Relaxed crystal structures

CaC2 (R-3m), relaxed in r2SCAN:
{"group": "R-3m", "cell": {"a": 7.346, "c": 8.099}, "sites": [["Ca", "9e", 0.5, 0, 0], ["C", "18h", 0.1121, -0.1121, 0.0019]]}

CaC2 (C2/m), relaxed in r2SCAN:
{"group": "C2/m", "cell": {"a": 5.422, "b": 5.256, "c": 12.352, "beta": 97.76}, "sites": [["Ca", "4i", 0.6519, 0, 0.1138], ["Ca", "4i", 0.2393, 0, 0.3113], ["C", "2a", 0, 0, 0], ["C", "4i", 0.1551, 0, 0.0936], ["C", "4i", 0.7143, 0, 0.3138], ["C", "4i", 0.844, 0, 0.4095], ["C", "2c", 0, 0, 0.5]]}

CaC2 (P-1), relaxed in r2SCAN:
{"group": "P-1", "cell": {"a": 3.756, "b": 7.58, "c": 12.331, "alpha": 94.16, "beta": 94.13, "gamma": 90.74}, "sites": [["Ca", "2i", 0.0297, 0.137, 0.186], ["Ca", "2i", 0.0553, 0.6367, 0.1857], ["Ca", "2i", 0.4162, 0.5757, 0.6135], ["Ca", "2i", 0.4249, 0.0764, 0.6135], ["C", "2i", 0.0003, 0.7502, 0.4996], ["C", "2i", 0.0953, 0.1726, 0.4064], ["C", "2i", 0.0969, 0.6725, 0.4059], ["C", "2i", 0.3063, 0.2496, 0.9994], ["C", "2i", 0.4169, 0.1661, 0.9089], ["C", "2i", 0.4482, 0.6013, 0.8128], ["C", "2i", 0.4588, 0.3338, 0.0904], ["C", "2i", 0.4685, 0.1006, 0.8128]]}

CaC2 (P-1), relaxed in r2SCAN:
{"group": "P-1", "cell": {"a": 3.766, "b": 3.772, "c": 12.389, "alpha": 95.22, "beta": 93.13, "gamma": 90.29}, "sites": [["Ca", "2i", 0.633, 0.6529, 0.1145], ["Ca", "2i", 0.1612, 0.2367, 0.3104], ["C", "1a", 0, 0, 0], ["C", "2i", 0.1385, 0.156, 0.094], ["C", "2i", 0.6844, 0.7152, 0.3132], ["C", "2i", 0.6078, 0.8431, 0.4093], ["C", "1f", 0.5, 0, 0.5]]}

CaC2 (P2/m), relaxed in r2SCAN:
{"group": "P2/m", "cell": {"a": 5.18, "b": 5.164, "c": 7.53, "beta": 86.07}, "sites": [["Ca", "2m", 0.1798, 0, 0.7815], ["Ca", "2n", 0.2649, 0.5, 0.148], ["C", "1d", 0.5, 0, 0], ["C", "2m", 0.2937, 0, 0.1156], ["C", "2n", 0.2146, 0.5, 0.7981], ["C", "2n", 0.3452, 0.5, 0.6454], ["C", "1h", 0.5, 0.5, 0.5]]}

CaC2 (P2), relaxed in r2SCAN:
{"group": "P2", "cell": {"a": 5.293, "b": 5.2, "c": 7.078, "beta": 92.53}, "sites": [["Ca", "2e", 0.1568, 0, 0.7283], ["Ca", "2e", 0.2836, 0.4948, 0.3351], ["C", "1a", 0, 0.3708, 0], ["C", "1d", 0.5, 0.9971, 0.5], ["C", "2e", 0.1363, 0.4687, 0.8589], ["C", "2e", 0.2391, 0.5071, 0.7017], ["C", "2e", 0.2973, 0.9969, 0.3822]]}

CaC2 (P2), relaxed in r2SCANh:
{"group": "P2", "cell": {"a": 5.281, "b": 5.206, "c": 7.088, "beta": 92.01}, "sites": [["Ca", "2e", 0.1544, 0, 0.7279], ["Ca", "2e", 0.2853, 0.4948, 0.3346], ["C", "1a", 0, 0.3665, 0], ["C", "1d", 0.5, 0.9975, 0.5], ["C", "2e", 0.1343, 0.467, 0.8579], ["C", "2e", 0.2357, 0.508, 0.7009], ["C", "2e", 0.2999, 0.9972, 0.3816]]}

CaC2 (P42/mnm), relaxed in r2SCAN:
{"group": "P4_2/mnm", "cell": {"a": 5.711, "c": 5.253}, "sites": [["Ca", "4f", 0.1975, 0.1975, 0], ["C", "4g", 0.2554, 0.7446, 0], ["C", "4g", 0.4179, 0.5821, 0]]}
